Relaxed structures from a DFT study of the 180° domain wall on (10-10) in wurtzite Ga0.935Sc0.065N

They can include metastable forms and reference structures, such as a clean host or a free molecule. Learned potentials proposed many of the starting structures, and made any amorphous part.

The alloy with the wall at one place (Ga101N108Sc7), relaxed in r2SCAN+rVV10:
216
Lattice="10.3762 0 -0.0084 0 9.5951 -0.0004 -0.02 1.5979 25.0234" pbc="T T T"
N 2.904 2.21 0.931
N 8.016 5.527 0.939
N 2.891 5.609 0.935
N 8.046 8.696 0.933
Ga 4.872 2.286 0.978
N 8.011 2.307 0.965
Ga 9.998 2.303 0.979
Ga 4.861 5.541 0.989
Ga 10.001 5.52 0.973
N 2.861 8.707 0.989
Ga 4.84 8.702 1.008
Ga 10.026 8.707 0.97
Ga 7.419 0.679 1.825
Ga 7.405 3.934 1.831
Ga 7.42 7.12 1.844
N 0.283 0.71 1.863
Ga 2.228 0.689 1.859
N 5.476 0.7 1.893
N 0.205 3.912 1.863
Sc 2.269 3.908 1.858
N 5.436 3.912 1.887
N 0.273 7.111 1.875
Ga 2.223 7.133 1.864
N 5.479 7.118 1.901
N 8.095 0.602 3.637
N 2.839 0.708 3.722
Ga 4.791 0.704 3.73
Ga 10.027 0.682 3.699
Ga 9.999 3.938 3.708
N 8.062 4.007 3.66
N 2.863 7.112 3.72
Ga 4.814 7.112 3.735
N 8.056 7.123 3.687
Ga 10.003 7.113 3.713
N 2.876 3.913 3.835
Ga 4.813 3.914 3.762
N 0.238 2.31 4.633
Sc 7.458 2.284 4.616
N 0.28 5.522 4.633
Ga 7.416 5.558 4.61
N 0.278 8.698 4.646
Ga 2.229 8.703 4.648
N 5.456 8.709 4.649
Ga 7.417 8.686 4.626
Ga 2.215 2.3 4.67
N 5.384 2.297 4.66
Ga 2.229 5.527 4.663
N 5.458 5.521 4.652
N 8.085 5.604 6.427
N 2.818 2.295 6.519
Ga 4.773 2.303 6.505
Ga 10.042 2.287 6.501
N 2.845 5.527 6.498
Ga 4.797 5.517 6.492
Ga 10.023 5.54 6.464
N 2.87 8.707 6.488
Ga 4.823 8.707 6.494
N 8.047 8.712 6.483
Ga 10.002 8.708 6.474
N 8.113 2.227 6.553
N 0.28 0.686 7.417
Ga 2.226 0.69 7.427
N 5.451 0.71 7.42
Ga 7.411 0.68 7.442
N 0.241 3.924 7.414
Ga 2.213 3.924 7.406
N 5.376 3.91 7.413
N 0.273 7.124 7.408
Ga 2.224 7.117 7.409
N 5.459 7.107 7.412
Ga 7.414 7.13 7.404
Sc 7.454 3.93 7.457
Ga 10.008 0.694 9.244
N 2.844 3.924 9.242
N 2.871 7.1 9.235
Ga 10.006 7.114 9.238
N 2.868 0.699 9.267
Ga 4.823 0.705 9.267
N 8.052 0.694 9.284
Ga 4.796 3.911 9.267
Ga 10.032 3.914 9.284
Ga 4.824 7.104 9.256
N 8.048 7.1 9.259
N 8.094 3.915 9.412
Ga 2.224 2.322 10.142
N 0.275 2.284 10.154
N 5.465 2.31 10.17
Ga 7.416 2.294 10.208
N 0.283 5.535 10.159
Ga 2.23 5.519 10.169
N 5.451 5.508 10.188
Ga 7.406 5.523 10.222
N 0.263 8.7 10.186
Ga 2.219 8.679 10.153
N 5.468 8.7 10.171
Ga 7.414 8.694 10.186
N 2.91 2.411 11.943
Ga 4.838 2.342 12.017
Ga 9.997 2.285 11.987
N 2.876 5.51 12.018
Ga 4.82 5.506 12.046
Ga 10.006 5.53 11.986
N 2.899 8.595 11.957
Ga 4.828 8.668 12.01
N 8.047 8.701 12.038
Ga 10.001 8.703 12.036
N 8.046 2.286 12.052
N 8.064 5.527 12.054
N 0.252 3.908 12.791
Ga 2.232 3.925 12.877
N 5.479 3.916 12.927
Ga 7.453 3.91 12.919
N 0.255 7.104 12.931
Ga 2.239 7.082 12.911
N 5.453 7.1 12.927
Ga 7.432 7.11 12.942
N 0.222 10.304 12.941
Sc 2.33 10.307 12.929
N 5.381 10.298 12.921
Ga 7.409 10.293 12.932
Sc 0.228 3.902 14.846
N 2.338 3.889 14.825
Ga 5.525 3.904 14.875
N 7.551 3.904 14.879
Ga 0.321 7.13 14.891
N 2.309 7.111 14.872
Ga 5.494 7.116 14.875
N 7.471 7.119 14.887
Ga 0.327 10.281 14.899
Ga 5.482 10.292 14.88
N 7.455 10.29 14.877
N 2.305 10.311 14.972
Ga 2.932 5.484 15.723
N 4.888 5.509 15.749
N 10.032 2.202 15.837
Ga 2.933 2.323 15.793
N 4.885 2.305 15.757
Ga 8.1 2.269 15.784
Ga 8.104 5.539 15.78
N 10.029 5.609 15.819
Ga 2.924 8.705 15.792
N 4.871 8.7 15.79
Ga 8.114 8.707 15.763
N 10.056 8.704 15.769
N 2.25 5.421 17.546
N 2.281 2.305 17.637
Ga 5.52 2.298 17.602
N 7.469 2.305 17.63
Ga 0.316 5.508 17.636
Ga 5.541 5.51 17.594
N 7.491 5.501 17.63
Ga 0.309 8.725 17.631
Ga 5.551 8.707 17.631
N 7.501 8.708 17.622
N 2.247 8.774 17.603
Ga 0.333 2.278 17.657
N 4.848 3.908 18.428
Ga 2.905 3.893 18.516
Ga 8.133 3.9 18.539
N 10.085 3.898 18.542
N 4.965 7.102 18.549
Ga 8.121 7.105 18.55
Ga 2.923 10.317 18.542
N 4.885 10.302 18.544
Sc 2.888 7.089 18.566
N 10.096 7.113 18.571
Ga 8.11 10.307 18.551
N 10.057 10.297 18.573
Ga 0.341 3.907 20.403
N 2.323 3.915 20.402
Sc 5.471 3.908 20.397
N 7.546 3.906 20.39
Ga 0.31 7.114 20.448
Ga 5.54 7.126 20.415
N 7.498 7.104 20.401
Ga 0.329 10.294 20.412
N 2.281 10.293 20.387
Ga 5.514 10.284 20.402
N 7.471 10.306 20.392
N 2.243 7.113 20.524
Ga 2.907 2.278 21.32
Ga 8.139 2.304 21.304
N 10.091 2.305 21.315
Ga 8.142 5.503 21.312
N 10.087 5.497 21.331
Ga 2.928 8.721 21.339
N 4.881 8.706 21.322
Ga 8.115 8.712 21.305
N 10.058 8.716 21.332
N 4.843 2.212 21.375
Ga 2.906 5.523 21.375
N 4.846 5.601 21.38
N 7.465 2.303 23.143
N 7.469 5.508 23.148
N 7.457 8.71 23.138
Ga 0.324 2.31 23.183
N 2.266 2.298 23.156
Ga 5.518 2.28 23.194
Ga 0.326 5.503 23.2
N 2.273 5.498 23.216
Ga 5.524 5.528 23.196
Ga 0.329 8.708 23.183
N 2.275 8.728 23.17
Ga 5.514 8.713 23.177
Ga 2.927 3.876 24.034
N 4.914 3.907 24.047
Ga 8.074 3.905 24.036
Ga 2.921 7.134 24.035
Ga 8.083 7.115 24.023
N 10.067 7.111 24.048
Ga 8.094 10.299 24.022
N 10.075 10.305 24.047
N 10.057 3.903 24.055
N 4.906 7.118 24.072
Ga 2.899 10.311 24.067
N 4.886 10.294 24.09

The alloy with the wall at one place (Ga101N108Sc7), relaxed in r2SCAN+rVV10:
216
Lattice="10.3762 0 0.0067 0 9.5951 -0.0005 0.0165 1.5976 25.0246" pbc="T T T"
N 2.797 8.689 0.942
N 2.869 2.323 0.969
Ga 4.85 2.322 0.967
N 8.053 2.315 0.987
Ga 10.037 2.333 1.002
Ga 4.845 5.497 0.974
N 8.069 5.502 0.976
Ga 10.049 5.484 1.007
Ga 4.827 8.701 0.963
N 8.023 8.703 0.963
Sc 10.132 8.705 0.955
N 2.876 5.51 1.07
N 5.468 0.715 1.83
Ga 7.416 0.709 1.847
N 5.465 7.099 1.847
Ga 2.254 0.722 1.854
N 0.319 0.812 1.944
N 0.289 3.905 1.896
Ga 2.237 3.911 1.888
N 5.485 3.908 1.868
Ga 7.427 3.911 1.864
Ga 2.251 7.089 1.926
Ga 7.42 7.103 1.85
N 0.32 7.007 1.951
N 2.918 0.61 3.666
Ga 4.853 0.691 3.677
N 8.042 0.718 3.706
Ga 4.845 3.928 3.718
N 8.039 3.912 3.721
Ga 9.992 3.912 3.748
N 2.91 3.979 3.702
Ga 4.835 7.096 3.699
N 8.065 7.092 3.707
Ga 9.99 0.733 3.754
N 2.885 7.114 3.759
Ga 10.011 7.078 3.761
N 5.517 8.695 4.53
N 5.433 2.302 4.649
Ga 7.412 2.309 4.642
Ga 2.24 5.521 4.648
Ga 7.424 5.511 4.642
N 0.251 8.707 4.643
Ga 2.212 8.692 4.643
Ga 7.449 8.699 4.608
N 0.201 2.321 4.678
Sc 2.274 2.291 4.666
N 0.281 5.493 4.672
N 5.473 5.515 4.65
Ga 4.846 2.327 6.54
N 8.043 2.317 6.491
Ga 9.993 2.321 6.527
N 2.87 5.507 6.495
Ga 4.83 5.489 6.503
N 8.07 5.501 6.482
Ga 10.02 5.497 6.514
N 2.79 8.715 6.503
Sc 4.869 8.707 6.491
N 8.032 8.706 6.487
Ga 10.01 8.707 6.508
N 2.904 2.307 6.627
N 0.253 0.715 7.425
Ga 7.433 0.728 7.423
N 0.279 3.911 7.433
Ga 2.233 3.925 7.44
N 5.473 3.919 7.427
Ga 7.416 3.916 7.4
N 0.258 7.102 7.42
Ga 2.209 7.099 7.406
Ga 7.437 7.083 7.414
Ga 2.208 0.707 7.46
N 5.502 0.789 7.491
N 5.501 7.017 7.474
N 8.07 3.914 9.237
N 2.884 7.096 9.24
N 2.877 0.702 9.298
Ga 4.832 0.727 9.315
N 8.071 0.711 9.262
Ga 10.009 0.711 9.284
N 2.888 3.932 9.266
Ga 4.832 3.912 9.28
Ga 10.015 3.917 9.285
Ga 4.835 7.089 9.297
N 8.075 7.103 9.256
Ga 10.016 7.101 9.283
N 0.255 2.311 10.146
Ga 2.24 2.338 10.125
Ga 7.447 2.319 10.128
Ga 7.436 5.503 10.127
N 0.254 8.706 10.145
Ga 2.237 8.675 10.13
Ga 7.452 8.704 10.138
N 5.463 2.326 10.179
N 0.276 5.51 10.164
Ga 2.261 5.515 10.158
N 5.455 5.498 10.177
N 5.467 8.702 10.164
N 2.305 2.409 12.049
Ga 0.335 2.336 12.095
Ga 5.575 2.325 12.12
N 7.559 2.328 12.067
Ga 0.356 5.507 12.114
N 2.335 5.509 12.104
Ga 5.549 5.502 12.116
N 7.53 5.496 12.062
N 2.299 8.606 12.051
Ga 0.329 8.682 12.095
Ga 5.573 8.699 12.115
N 7.559 8.703 12.09
Ga 8.155 7.076 12.949
Ga 2.971 3.933 12.983
N 4.921 3.912 13.014
Ga 8.157 3.921 12.97
N 10.098 3.918 13.013
Ga 2.971 7.083 12.979
N 4.915 7.104 12.992
N 10.098 7.097 13.015
Sc 2.928 10.305 12.979
N 4.992 10.308 12.992
Ga 8.169 10.328 12.954
N 10.139 10.307 13.009
Ga 0.383 3.912 14.844
N 2.334 3.912 14.839
N 7.518 3.924 14.811
N 7.479 6.998 14.761
Ga 0.407 7.099 14.845
N 2.359 7.103 14.842
Ga 5.547 7.078 14.837
Ga 5.575 10.332 14.845
N 7.512 10.401 14.785
Ga 5.571 3.914 14.855
Ga 0.385 10.31 14.879
N 2.322 10.308 14.955
Ga 8.158 2.357 15.733
Ga 8.156 5.487 15.75
Sc 8.117 8.679 15.74
Ga 2.969 2.328 15.784
N 4.918 2.321 15.764
N 10.116 2.323 15.773
Ga 2.969 5.502 15.769
N 4.92 5.5 15.78
N 10.117 5.508 15.765
Ga 2.982 8.695 15.791
N 4.959 8.706 15.763
N 10.191 8.692 15.781
Ga 0.4 2.319 17.606
N 2.352 2.328 17.619
Ga 5.551 2.338 17.603
N 7.489 2.403 17.551
Ga 0.375 5.506 17.602
N 2.328 5.507 17.609
Ga 5.57 5.508 17.619
N 7.525 5.512 17.607
Ga 0.424 8.697 17.62
N 2.379 8.69 17.639
Ga 5.532 8.683 17.639
N 7.46 8.623 17.678
Ga 2.975 3.917 18.53
N 4.925 3.92 18.544
Ga 8.157 3.93 18.527
N 10.114 3.912 18.528
Ga 2.972 7.085 18.548
N 10.121 7.1 18.535
Ga 2.983 10.319 18.528
N 4.955 10.319 18.547
N 10.198 10.306 18.529
N 4.917 7.086 18.553
Ga 8.161 7.075 18.566
Sc 8.121 10.326 18.581
Ga 0.374 3.913 20.361
N 2.329 3.9 20.356
Ga 5.564 3.905 20.387
N 7.522 3.9 20.384
Ga 0.375 7.092 20.371
N 2.331 7.095 20.387
Ga 5.563 7.098 20.393
N 7.518 7.09 20.409
Ga 0.397 10.307 20.376
N 2.351 10.319 20.363
Ga 5.544 10.308 20.426
N 7.48 10.31 20.536
Ga 2.97 2.318 21.291
N 4.917 2.321 21.318
Ga 8.162 2.324 21.347
N 10.116 2.322 21.28
Ga 2.976 5.479 21.277
N 4.931 5.5 21.309
Ga 8.159 5.494 21.308
N 10.106 5.5 21.299
Ga 2.977 8.718 21.263
N 4.926 8.693 21.312
Ga 8.151 8.688 21.334
N 10.102 8.692 21.261
Ga 0.377 2.325 23.117
N 2.321 2.313 23.135
N 2.292 5.395 23.08
Ga 0.362 5.468 23.138
Ga 0.361 8.719 23.087
N 2.289 8.803 23.06
Ga 5.562 2.311 23.167
N 7.505 2.323 23.183
Ga 5.575 5.503 23.161
N 7.529 5.501 23.16
Ga 5.571 8.697 23.169
N 7.523 8.684 23.181
N 10.103 10.311 23.925
Ga 2.957 3.884 24.032
N 4.941 3.909 24.045
Ga 2.946 10.32 24.005
N 4.927 10.301 24.04
Ga 8.136 10.305 24.038
Ga 8.139 3.908 24.067
N 10.118 3.894 24.064
Sc 2.861 7.105 24.052
N 4.971 7.096 24.054
Ga 8.162 7.094 24.058
N 10.191 7.105 24.058

The alloy with the wall at one place (Ga101N108Sc7), relaxed in r2SCAN+rVV10:
216
Lattice="10.3762 0 0 0 9.5951 0 0.0327 1.5962 25.0247" pbc="T T T"
N 2.799 8.69 0.941
Sc 10.131 8.705 0.95
N 2.871 2.324 0.968
Ga 4.853 2.323 0.966
N 8.054 2.316 0.988
Ga 10.038 2.334 0.996
Ga 4.848 5.498 0.973
N 8.071 5.502 0.978
Ga 10.05 5.485 1.003
Ga 4.83 8.702 0.962
N 8.023 8.704 0.964
N 2.878 5.509 1.07
N 5.47 0.715 1.828
Ga 7.418 0.71 1.847
N 5.467 7.1 1.845
Ga 2.255 0.723 1.852
N 0.321 0.813 1.944
N 0.291 3.905 1.898
Ga 2.238 3.911 1.886
N 5.487 3.909 1.866
Ga 7.428 3.911 1.865
Ga 2.252 7.09 1.923
Ga 7.421 7.103 1.851
N 0.322 7.008 1.953
N 2.92 0.611 3.664
Ga 4.856 0.692 3.677
N 8.044 0.718 3.708
Ga 4.848 3.928 3.717
N 8.041 3.912 3.724
Ga 9.995 3.911 3.746
N 2.911 3.978 3.701
Ga 4.838 7.097 3.698
N 8.067 7.093 3.708
Ga 9.993 0.734 3.751
N 2.887 7.114 3.757
Ga 10.014 7.079 3.759
N 5.52 8.696 4.527
N 5.435 2.303 4.645
Ga 7.41 2.308 4.639
Ga 2.236 5.52 4.638
N 5.474 5.516 4.646
Ga 7.422 5.512 4.638
N 0.252 8.709 4.646
Ga 2.209 8.692 4.633
Ga 7.448 8.7 4.603
N 0.202 2.32 4.683
Sc 2.273 2.291 4.663
N 0.281 5.493 4.675
Ga 4.847 2.327 6.543
N 8.052 2.314 6.491
Ga 9.993 2.318 6.534
N 2.879 5.507 6.486
Ga 4.829 5.488 6.505
N 8.078 5.503 6.481
Ga 10.019 5.496 6.518
N 2.796 8.715 6.493
Sc 4.867 8.703 6.494
N 8.042 8.705 6.485
Ga 10.007 8.709 6.513
N 2.915 2.307 6.626
N 0.241 0.714 7.413
Ga 2.232 0.706 7.429
Ga 7.459 0.723 7.403
N 0.27 3.909 7.408
Ga 2.259 3.925 7.41
N 5.466 3.919 7.391
Ga 7.439 3.915 7.373
N 5.488 7.015 7.444
N 0.243 7.104 7.396
Ga 2.228 7.098 7.369
Ga 7.462 7.086 7.394
N 5.494 0.786 7.455
N 2.325 3.932 9.34
Ga 5.532 3.915 9.342
N 7.517 3.912 9.318
Ga 0.341 7.105 9.345
N 2.325 7.095 9.31
N 7.535 7.11 9.342
Ga 0.33 0.71 9.365
N 2.316 0.704 9.37
Ga 5.551 0.73 9.382
N 7.535 0.707 9.352
Ga 0.346 3.914 9.354
Ga 5.553 7.083 9.371
Ga 2.955 2.333 10.198
N 4.905 2.325 10.249
Ga 8.149 2.322 10.203
N 10.088 2.317 10.231
Ga 2.954 5.515 10.224
Ga 8.152 5.501 10.203
N 10.097 5.509 10.24
Ga 2.959 8.678 10.2
N 4.915 8.702 10.234
Ga 8.153 8.704 10.222
N 10.091 8.7 10.233
N 4.901 5.499 10.251
N 7.531 2.329 12.048
N 2.288 2.409 12.02
N 7.508 5.496 12.037
N 2.288 8.606 12.019
Ga 0.355 2.34 12.071
Ga 5.581 2.325 12.084
Ga 0.374 5.508 12.084
N 2.321 5.509 12.074
Ga 5.56 5.502 12.084
Ga 0.354 8.678 12.073
Ga 5.583 8.7 12.081
N 7.536 8.703 12.077
Ga 2.961 3.933 12.989
N 4.92 3.912 13.006
Ga 8.146 3.922 12.98
N 10.097 3.921 13.002
Ga 2.962 7.084 12.985
N 4.915 7.105 12.986
Ga 8.146 7.073 12.961
N 10.1 7.095 13.005
Sc 2.917 10.305 12.987
N 4.988 10.308 12.984
Ga 8.16 10.331 12.967
N 10.143 10.308 12.998
Ga 0.372 3.913 14.839
N 2.326 3.913 14.839
Ga 5.56 3.914 14.846
N 7.51 3.924 14.815
N 7.472 6.996 14.765
Ga 0.395 7.098 14.84
N 2.351 7.104 14.842
Ga 5.537 7.077 14.828
Ga 5.565 10.333 14.835
N 7.505 10.403 14.789
Ga 0.374 10.31 14.874
N 2.314 10.308 14.957
Ga 8.153 2.359 15.737
Sc 8.11 8.679 15.744
Ga 2.964 2.329 15.786
N 4.912 2.32 15.763
N 10.11 2.324 15.768
Ga 2.964 5.503 15.769
N 4.914 5.5 15.778
Ga 8.15 5.487 15.755
N 10.111 5.508 15.761
Ga 2.978 8.695 15.793
N 4.955 8.706 15.761
N 10.184 8.692 15.776
Ga 0.395 2.32 17.606
N 2.347 2.329 17.62
Ga 5.546 2.339 17.601
N 7.484 2.404 17.553
Ga 0.37 5.507 17.602
N 2.324 5.507 17.609
Ga 5.565 5.509 17.617
N 7.52 5.512 17.61
Ga 0.42 8.697 17.619
N 2.375 8.69 17.64
Ga 5.527 8.684 17.637
N 7.456 8.623 17.681
Ga 2.972 3.918 18.53
N 4.922 3.92 18.544
Ga 8.154 3.931 18.53
N 10.11 3.912 18.523
Ga 2.969 7.086 18.549
N 10.118 7.101 18.529
Ga 2.98 10.319 18.527
N 4.952 10.319 18.547
N 10.195 10.306 18.524
N 4.914 7.087 18.553
Ga 8.157 7.075 18.568
Sc 8.118 10.326 18.582
Ga 0.373 3.914 20.362
N 2.327 3.901 20.356
Ga 5.562 3.906 20.386
N 7.52 3.901 20.386
Ga 0.373 7.093 20.372
N 2.33 7.095 20.388
Ga 5.561 7.098 20.392
N 7.516 7.09 20.411
Ga 0.395 10.308 20.377
N 2.349 10.319 20.363
Ga 5.542 10.309 20.425
N 7.479 10.311 20.538
Ga 2.969 2.319 21.29
N 4.916 2.321 21.317
Ga 8.161 2.324 21.348
N 10.115 2.323 21.274
Ga 2.975 5.48 21.277
N 4.93 5.5 21.309
Ga 8.158 5.494 21.31
N 10.105 5.501 21.293
Ga 2.976 8.718 21.262
N 4.925 8.693 21.312
Ga 8.15 8.688 21.335
N 10.101 8.693 21.256
Ga 0.377 2.325 23.118
N 2.321 2.314 23.135
N 2.291 5.395 23.08
Ga 0.362 5.469 23.139
Ga 0.361 8.72 23.088
N 2.29 8.803 23.06
Ga 5.562 2.311 23.167
N 7.505 2.323 23.185
Ga 5.575 5.503 23.16
N 7.529 5.502 23.162
Ga 5.571 8.697 23.168
N 7.523 8.685 23.183
N 10.104 10.312 23.92
Ga 2.958 3.884 24.031
N 4.941 3.91 24.044
Ga 2.947 10.321 24.005
N 4.928 10.302 24.039
Ga 8.136 10.305 24.039
Ga 8.14 3.909 24.068
N 10.118 3.894 24.058
Sc 2.862 7.105 24.052
N 4.971 7.097 24.053
Ga 8.162 7.094 24.059
N 10.191 7.105 24.053

The alloy with the wall at one place (Ga101N108Sc7), relaxed in r2SCAN+rVV10:
216
Lattice="10.3762 0 0 0 9.5951 0 0.0327 1.5962 25.0247" pbc="T T T"
N 2.807 8.689 0.946
N 2.88 2.323 0.973
Ga 4.861 2.322 0.97
N 8.063 2.315 0.992
Ga 10.047 2.333 1.001
Ga 4.856 5.497 0.977
N 8.079 5.501 0.982
Ga 10.059 5.484 1.007
Ga 4.838 8.701 0.967
N 8.033 8.703 0.968
Sc 10.142 8.704 0.954
N 2.886 5.51 1.074
N 5.479 0.714 1.833
N 5.476 7.099 1.85
Ga 2.264 0.722 1.858
Ga 7.427 0.709 1.852
N 0.33 0.812 1.95
N 0.299 3.905 1.903
Ga 2.247 3.91 1.892
N 5.496 3.908 1.871
Ga 7.437 3.911 1.87
Ga 2.261 7.089 1.929
Ga 7.431 7.103 1.856
N 0.33 7.007 1.958
N 2.929 0.61 3.67
Ga 4.864 0.691 3.68
N 8.052 0.718 3.712
Ga 4.855 3.928 3.719
N 8.049 3.912 3.726
Ga 10.002 3.911 3.748
N 2.92 3.979 3.705
Ga 4.845 7.096 3.701
N 8.075 7.092 3.713
Ga 10 0.733 3.753
N 2.896 7.114 3.762
Ga 10.021 7.078 3.761
N 5.528 8.695 4.532
N 5.445 2.303 4.65
Ga 7.424 2.309 4.649
Ga 7.435 5.511 4.649
Ga 2.224 8.692 4.648
Ga 7.46 8.699 4.615
N 0.211 2.321 4.686
Sc 2.284 2.291 4.67
N 0.291 5.493 4.68
Ga 2.25 5.521 4.651
N 5.484 5.515 4.65
N 0.262 8.708 4.65
Ga 4.857 2.328 6.537
N 8.054 2.317 6.498
Ga 10.003 2.32 6.527
N 2.88 5.506 6.495
Ga 4.839 5.489 6.499
N 8.081 5.501 6.489
Ga 10.029 5.498 6.514
N 2.802 8.716 6.506
Sc 4.88 8.706 6.491
N 8.043 8.706 6.493
Ga 10.019 8.708 6.507
N 2.916 2.307 6.628
N 0.265 0.715 7.438
Ga 7.452 0.728 7.437
N 0.289 3.909 7.442
Ga 2.246 3.925 7.446
N 5.485 3.921 7.425
Ga 7.432 3.916 7.414
N 0.268 7.104 7.429
Ga 2.222 7.099 7.413
Ga 7.453 7.083 7.428
Ga 2.223 0.707 7.469
N 5.518 0.791 7.487
N 5.513 7.014 7.471
N 2.883 7.094 9.241
N 2.879 0.703 9.303
Ga 4.841 0.73 9.298
N 8.083 0.712 9.276
Ga 10.032 0.711 9.289
N 2.888 3.935 9.267
Ga 4.842 3.916 9.267
N 8.075 3.913 9.251
Ga 10.029 3.913 9.282
Ga 4.842 7.083 9.282
N 8.079 7.106 9.27
Ga 10.029 7.105 9.28
N 0.288 2.314 10.198
Ga 2.241 2.339 10.165
N 5.488 2.328 10.192
Ga 7.436 2.319 10.163
N 0.294 5.511 10.196
Ga 2.245 5.514 10.186
N 5.478 5.498 10.207
Ga 7.428 5.503 10.165
N 0.283 8.702 10.201
Ga 2.237 8.675 10.166
N 5.487 8.702 10.169
Ga 7.436 8.705 10.172
N 8.073 2.32 12.005
N 2.922 2.426 11.967
Ga 4.85 2.36 12.025
N 2.893 5.508 12.028
Ga 4.835 5.5 12.048
N 8.092 5.5 11.993
Ga 10.033 5.511 12.046
N 2.919 8.594 11.963
Ga 4.845 8.67 12.008
N 8.063 8.711 12.03
Ga 10.026 2.307 12.055
Ga 10.023 8.708 12.061
N 0.274 3.912 12.935
Ga 2.259 3.936 12.915
N 5.487 3.922 12.94
Ga 7.465 3.92 12.905
N 0.283 7.105 12.939
Ga 2.272 7.082 12.915
N 5.465 7.1 12.914
Ga 7.44 7.077 12.876
Sc 2.379 10.306 12.943
N 5.38 10.305 12.913
Ga 7.409 10.332 12.88
N 0.263 10.306 12.952
N 7.545 3.924 14.845
N 7.508 7.002 14.797
N 7.479 10.405 14.803
Ga 0.359 3.91 14.884
N 2.339 3.912 14.871
Ga 5.564 3.915 14.885
Ga 0.388 7.099 14.888
N 2.371 7.103 14.871
Ga 5.536 7.082 14.863
Ga 0.395 10.31 14.9
Ga 5.514 10.331 14.872
N 2.37 10.307 14.995
Ga 8.162 2.348 15.722
Sc 8.126 8.694 15.726
Ga 2.976 2.337 15.793
N 4.913 2.329 15.775
N 10.115 2.311 15.775
Ga 2.977 5.502 15.761
N 4.921 5.501 15.784
Ga 8.167 5.487 15.753
N 10.116 5.507 15.776
Ga 2.99 8.686 15.801
N 4.952 8.7 15.774
N 10.196 8.701 15.786
Ga 0.408 2.316 17.619
N 2.357 2.329 17.631
Ga 5.564 2.337 17.613
N 7.499 2.399 17.552
Ga 0.389 5.505 17.619
N 2.339 5.506 17.613
Ga 5.581 5.508 17.628
N 7.532 5.51 17.614
Ga 0.434 8.697 17.635
Ga 5.545 8.682 17.648
N 7.471 8.623 17.674
N 2.384 8.687 17.652
Ga 2.983 3.918 18.537
N 4.934 3.919 18.548
Ga 8.164 3.928 18.529
N 10.121 3.91 18.528
N 10.128 7.099 18.535
Ga 2.99 10.318 18.532
N 10.205 10.305 18.532
Ga 2.98 7.083 18.555
N 4.926 7.086 18.558
Ga 8.167 7.075 18.567
N 4.964 10.317 18.55
Sc 8.128 10.323 18.584
Ga 0.384 3.912 20.368
N 2.338 3.9 20.363
Ga 5.574 3.905 20.392
N 7.531 3.899 20.388
Ga 0.384 7.091 20.378
N 2.34 7.093 20.395
Ga 5.573 7.097 20.399
N 7.528 7.09 20.413
Ga 0.407 10.307 20.385
N 2.36 10.318 20.369
Ga 5.553 10.308 20.431
N 7.489 10.309 20.54
Ga 2.979 2.318 21.296
N 4.927 2.32 21.322
N 10.125 2.321 21.28
Ga 2.985 5.479 21.283
N 4.941 5.499 21.314
Ga 8.168 5.494 21.311
N 10.115 5.499 21.298
Ga 2.986 8.717 21.268
N 4.935 8.692 21.317
Ga 8.16 8.687 21.338
N 10.111 8.692 21.261
Ga 8.171 2.323 21.351
Ga 0.387 2.325 23.123
N 2.33 2.313 23.14
N 2.301 5.394 23.086
Ga 0.372 5.468 23.144
Ga 0.37 8.718 23.094
N 2.299 8.802 23.065
Ga 5.572 2.31 23.172
N 7.515 2.322 23.188
Ga 5.585 5.502 23.166
N 7.539 5.501 23.165
Ga 5.581 8.696 23.173
N 7.532 8.684 23.186
N 10.113 10.311 23.924
Ga 2.967 3.883 24.037
N 4.95 3.909 24.049
Ga 2.955 10.32 24.01
N 4.937 10.301 24.044
Ga 8.146 10.304 24.044
Ga 8.149 3.908 24.072
N 10.128 3.894 24.064
Sc 2.871 7.105 24.057
N 4.981 7.096 24.058
Ga 8.172 7.093 24.063
N 10.201 7.104 24.058
